Relaxed surfaces of CdGa2S4 (I-42m)

Miller indices refer to the conventional cell with roughly a = 5.2 Å, c = 11.5 Å. A slab's termination, or an adsorbate's site, needn't be the most stable one. Unless it was free, the lattice is the bulk crystal's, which may come from another functional.

A (103) slab (4 Cd, 8 Ga and 16 S atoms), relaxed in r2SCAN+rVV10:
28
Lattice="5.199 0 0 -2.5995 9.6821 0 0 0 25.666" pbc="T T F"
S 1.609 7.743 6.968
S 1.261 4.02 7.068
Ga 2.303 5.844 7.722
Cd 2.374 9.434 8.468
S 3.768 1.981 8.567
Ga 0.011 3.751 8.894
S -1.143 5.763 9.178
S -1.144 9.425 10.305
Ga 2.597 1.733 10.513
S 1.173 3.472 10.893
Cd 2.672 5.466 11.272
S 1.236 7.53 11.645
Ga 2.63 9.295 12.101
S 4.041 1.562 12.306
S -1.158 5.239 13.361
Ga 0.031 7.188 13.565
S -1.364 8.953 14.021
Cd 2.673 1.335 14.394
S 1.173 3.329 14.773
Ga 2.598 5.068 15.153
S 1.456 7.059 15.361
S 4.056 1.039 16.488
Ga 0.011 3.05 16.772
S 3.768 4.821 17.099
Cd -0.225 7.05 17.198
Ga 2.303 0.958 17.944
S 1.262 2.782 18.598
S -0.99 8.741 18.697

A (101) slab (3 Cd, 6 Ga and 12 S atoms), relaxed in r2SCAN+rVV10:
21
Lattice="5.199 0 0 -2.5995 6.2995 0 0 0 27.6927" pbc="T T F"
S -0.873 3.55 7.146
S 3.722 0 8.395
Ga -0.296 1.92 8.404
Cd 2.635 4.289 8.792
S 1.34 2.313 9.868
Ga 2.57 0.438 10.352
S -1.262 4.945 10.96
S 4.026 1.216 11.937
Ga 2.59 5.679 12.656
S 1.148 3.976 13.174
Cd 2.574 2.009 13.846
S 1.148 0.041 14.518
Ga -0.009 4.637 15.037
S 4.026 2.801 15.755
S 1.337 5.372 16.732
Ga 2.57 3.579 17.341
S 1.34 1.704 17.825
Cd 0.035 6.028 18.901
Ga -0.296 2.098 19.288
S -1.477 4.018 19.298
S 4.326 0.468 20.547

A (102) slab (6 Cd, 12 Ga and 24 S atoms), relaxed in r2SCAN+rVV10:
42
Lattice="5.199 0 0 0 15.4862 0 0 0 24.2976" pbc="T T F"
S 1.596 0.397 6.472
S 1.636 8.322 7.088
S 1.208 12.278 7.328
S 1.194 4.558 7.359
Ga 2.277 14.17 7.614
Cd 2.365 2.298 7.666
Ga 2.33 6.469 7.865
Cd 0.12 8.701 9.013
S 4.03 14.421 9.05
S 3.714 10.627 9.202
Ga 5.178 12.379 9.196
Ga 5.192 4.585 9.325
S 3.952 6.474 9.395
S 4.054 2.623 9.455
S 1.264 1.067 11.12
S 1.473 4.827 11.06
Ga 2.576 10.619 11.203
S 1.141 12.436 11.208
Cd 2.666 14.408 11.167
Ga 2.643 2.878 11.257
S 1.361 8.683 11.283
Ga 0.043 1.152 13.041
S 3.96 10.833 13.015
Cd 0.066 5.108 13.13
S 3.74 7.08 13.09
Ga 5.176 8.897 13.094
S 3.864 2.963 13.177
S 4.073 14.689 13.238
S 1.455 1.407 14.843
S 1.352 13.042 14.902
Ga 2.593 14.931 14.973
Ga 2.578 7.137 15.102
S 1.115 8.889 15.096
S 1.43 5.095 15.248
Cd 2.72 10.815 15.285
Ga 4.929 13.048 16.432
Cd 4.965 1.732 16.632
Ga 4.876 5.346 16.683
S 3.794 14.958 16.939
S 3.807 7.238 16.969
S 4.235 11.194 17.209
S 4.196 3.633 17.826

A (001) slab (6 Cd, 12 Ga and 24 S atoms), relaxed in r2SCAN+rVV10:
42
Lattice="5.199 0 0 0 10.398 0 0 0 31.5943" pbc="T T F"
Cd 0.001 0 8.157
S 1.296 3.909 8.635
S 3.901 6.488 8.634
S 3.587 1.589 8.716
S 1.614 8.809 8.716
Ga 2.599 5.198 9.958
Ga 0.03 2.81 10.07
Ga 5.17 7.587 10.067
Ga 2.601 0.003 10.152
S 1.108 1.195 11.391
S 4.094 9.204 11.388
S 3.971 4.063 11.465
S 1.225 6.333 11.463
Cd 2.578 2.591 12.928
Cd 2.622 7.808 12.918
S 4.02 1.172 14.433
S 1.163 4.021 14.441
S 4.027 6.379 14.441
S 1.189 9.223 14.433
Ga 5.193 2.598 15.801
Ga 2.594 5.201 15.793
Ga 0.006 7.8 15.794
Ga 2.606 10.396 15.801
S 1.427 1.419 17.153
S 3.762 3.777 17.153
S 1.42 6.627 17.161
S 3.789 8.973 17.161
Cd 5.177 5.208 18.666
Cd 0.022 10.389 18.677
S 3.825 1.466 20.131
S 1.372 3.736 20.129
S 3.708 6.603 20.203
S 1.494 8.992 20.207
Ga 0.002 7.796 21.443
Ga 2.57 0.211 21.527
Ga 2.629 4.988 21.524
Ga 0 2.601 21.636
S 0.987 6.209 22.878
S 4.213 9.387 22.879
S 1.302 1.311 22.96
S 3.896 3.889 22.96
Cd 2.6 7.799 23.437

A (103) slab (6 Cd, 12 Ga and 24 S atoms), relaxed in r2SCAN+rVV10 with the first 14 atoms held:
42
Lattice="5.199 0 0 -2.5995 9.6821 0 0 0 31.8284" pbc="T T F"
S -1.175 5.241 13.352
Ga 0 7.195 13.603
S -1.425 8.947 14.002
Cd 2.599 1.307 14.374
S 1.175 3.349 14.745
Ga 2.599 5.101 15.144
S 1.425 7.055 15.395
S 4.024 1.054 16.434
Ga 0 3.007 16.684
S 3.774 4.759 17.084
Cd 0 6.801 17.455
S -1.425 8.843 17.826
Ga 2.599 0.913 18.225
S 1.425 2.867 18.476
S 1.573 7.749 6.959
S 1.223 4.031 7.066
Ga 2.267 5.854 7.722
Cd 2.344 9.446 8.447
S 3.734 1.991 8.561
Ga -0.025 3.761 8.894
S -1.183 5.77 9.181
S -1.178 9.428 10.284
Ga 2.563 1.737 10.504
S 1.136 3.474 10.892
Cd 2.63 5.475 11.275
S 1.19 7.527 11.664
Ga 2.593 9.293 12.077
S 4.002 1.559 12.3
S 1.402 6.55 19.529
Ga 2.593 8.498 19.752
S 3.79 0.581 20.164
Cd 0.031 2.634 20.554
S 3.736 4.634 20.937
Ga -0.037 6.371 21.324
S -1.178 8.362 21.544
S 1.417 2.338 22.647
Ga 2.575 4.348 22.935
S 1.135 6.118 23.267
Cd 2.344 8.344 23.382
Ga -0.332 2.255 24.106
S 3.823 4.078 24.763
S 4.173 0.36 24.869
